Relaxed structures: MgTiO3

In MgTiO3, one Ti atom in 8 was replaced by In, Sb or Ta. All runs used one cell of 40 atoms, in which the atoms and the lattice relaxed.

In substituting for Ti in MgTiO3 (R3c), 1 in 8, spin-polarized, relaxed in r2SCAN (VASP):
{"group": "R3", "cell": {"a": 10.193, "c": 13.845}, "sites": [["In", "3a", 0, 0, 0.7899], ["Mg", "3a", 0, 0, 0.4974], ["Mg", "3a", 0, 0, 0.9994], ["Mg", "9b", 0.0035, 0.5018, 0.9976], ["Mg", "9b", 0.1679, 0.3369, 0.832], ["O", "9b", 0.0185, 0.3456, 0.7273], ["O", "9b", 0.0202, 0.6727, 0.2228], ["O", "9b", 0.023, 0.1738, 0.2254], ["O", "9b", 0.0234, 0.83, 0.7227], ["O", "9b", 0.1535, 0.671, 0.7264], ["O", "9b", 0.1554, 0.4807, 0.2266], ["O", "9b", 0.1595, 0.1435, 0.391], ["O", "9b", 0.1632, 0.0092, 0.8979], ["Ti", "3a", 0, 0, 0.2852], ["Ti", "9b", 0.0046, 0.5043, 0.2857], ["Ti", "9b", 0.1668, 0.833, 0.1182]]}

In substituting for Ti in MgTiO3 (R3c), 1 in 8, spin-polarized, relaxed in PBEsol (VASP):
{"group": "R3", "cell": {"a": 10.197, "c": 13.811}, "sites": [["In", "3a", 0, 0, 0.7898], ["Mg", "3a", 0, 0, 0.0001], ["Mg", "3a", 0, 0, 0.4978], ["Mg", "9b", 0.0034, 0.5018, 0.9985], ["Mg", "9b", 0.1681, 0.337, 0.8327], ["O", "9b", 0.0194, 0.3468, 0.727], ["O", "9b", 0.0214, 0.6723, 0.2224], ["O", "9b", 0.0241, 0.1736, 0.2251], ["O", "9b", 0.0244, 0.8308, 0.7228], ["O", "9b", 0.1522, 0.6704, 0.7261], ["O", "9b", 0.1542, 0.4798, 0.2262], ["O", "9b", 0.1598, 0.1424, 0.3905], ["O", "9b", 0.1636, 0.0099, 0.8983], ["Ti", "3a", 0, 0, 0.285], ["Ti", "9b", 0.0054, 0.5048, 0.2857], ["Ti", "9b", 0.1667, 0.8329, 0.118]]}

Sb substituting for Ti in MgTiO3 (R3c), 1 in 8, spin-polarized, relaxed in r2SCAN (VASP):
{"group": "R3", "cell": {"a": 10.188, "c": 13.786}, "sites": [["Mg", "3a", 0, 0, 0.0041], ["Mg", "3a", 0, 0, 0.4979], ["Mg", "9b", 0.0035, 0.5011, 0.9974], ["Mg", "9b", 0.1689, 0.8293, 0.8323], ["O", "9b", 0.0202, 0.8372, 0.7246], ["O", "9b", 0.0206, 0.3468, 0.726], ["O", "9b", 0.0216, 0.6745, 0.224], ["O", "9b", 0.022, 0.1734, 0.2254], ["O", "9b", 0.1528, 0.6719, 0.7257], ["O", "9b", 0.154, 0.48, 0.2259], ["O", "9b", 0.1586, 0.0095, 0.8932], ["O", "9b", 0.1592, 0.1442, 0.3914], ["Sb", "3a", 0, 0, 0.7921], ["Ti", "3a", 0, 0, 0.2857], ["Ti", "9b", 0.0047, 0.5039, 0.2867], ["Ti", "9b", 0.1669, 0.8327, 0.1184]]}

Sb substituting for Ti in MgTiO3 (R3c), 1 in 8, spin-polarized, relaxed in PBEsol (VASP):
{"group": "R3", "cell": {"a": 10.196, "c": 13.773}, "sites": [["Mg", "3a", 0, 0, 0.0044], ["Mg", "3a", 0, 0, 0.4984], ["Mg", "9b", 0.0041, 0.5015, 0.998], ["Mg", "9b", 0.1691, 0.829, 0.8331], ["O", "9b", 0.0213, 0.3477, 0.7261], ["O", "9b", 0.0213, 0.8357, 0.724], ["O", "9b", 0.0226, 0.6736, 0.2234], ["O", "9b", 0.0236, 0.1731, 0.2251], ["O", "9b", 0.1516, 0.6709, 0.7255], ["O", "9b", 0.1529, 0.4792, 0.2258], ["O", "9b", 0.1596, 0.1427, 0.3909], ["O", "9b", 0.1607, 0.0102, 0.8944], ["Sb", "3a", 0, 0, 0.7915], ["Ti", "3a", 0, 0, 0.2855], ["Ti", "9b", 0.0053, 0.5043, 0.2866], ["Ti", "9b", 0.1669, 0.8329, 0.118]]}

Ta substituting for Ti in MgTiO3 (R3c), 1 in 8, spin-polarized, relaxed in r2SCAN (VASP):
{"group": "R3", "cell": {"a": 10.175, "c": 13.77}, "sites": [["Mg", "3a", 0, 0, 0.0051], ["Mg", "3a", 0, 0, 0.4988], ["Mg", "9b", 0.0033, 0.5006, 0.997], ["Mg", "9b", 0.1697, 0.8291, 0.8326], ["O", "9b", 0.0183, 0.8435, 0.7251], ["O", "9b", 0.0209, 0.6734, 0.2248], ["O", "9b", 0.0214, 0.3458, 0.7258], ["O", "9b", 0.0226, 0.1738, 0.2251], ["O", "9b", 0.1525, 0.6741, 0.725], ["O", "9b", 0.1532, 0.4791, 0.2261], ["O", "9b", 0.156, 0.0085, 0.8916], ["O", "9b", 0.1589, 0.145, 0.3916], ["Ta", "3a", 0, 0, 0.7902], ["Ti", "3a", 0, 0, 0.2868], ["Ti", "9b", 0.0001, 0.5007, 0.2866], ["Ti", "9b", 0.1671, 0.335, 0.1192]]}

Ta substituting for Ti in MgTiO3 (R3c), 1 in 8, spin-polarized, relaxed in PBEsol (VASP):
{"group": "R3", "cell": {"a": 10.175, "c": 13.735}, "sites": [["Mg", "3a", 0, 0, 0.0064], ["Mg", "3a", 0, 0, 0.4993], ["Mg", "9b", 0.0035, 0.5008, 0.9977], ["Mg", "9b", 0.1698, 0.829, 0.8335], ["O", "9b", 0.0194, 0.8445, 0.7247], ["O", "9b", 0.0219, 0.6728, 0.2245], ["O", "9b", 0.0225, 0.347, 0.7255], ["O", "9b", 0.024, 0.1738, 0.2247], ["O", "9b", 0.1511, 0.6737, 0.7248], ["O", "9b", 0.1519, 0.4783, 0.2258], ["O", "9b", 0.1566, 0.0099, 0.8916], ["O", "9b", 0.1592, 0.1439, 0.3913], ["Ta", "3a", 0, 0, 0.7907], ["Ti", "3a", 0, 0, 0.2868], ["Ti", "9b", 0.0004, 0.5008, 0.2866], ["Ti", "9b", 0.1669, 0.3349, 0.1191]]}
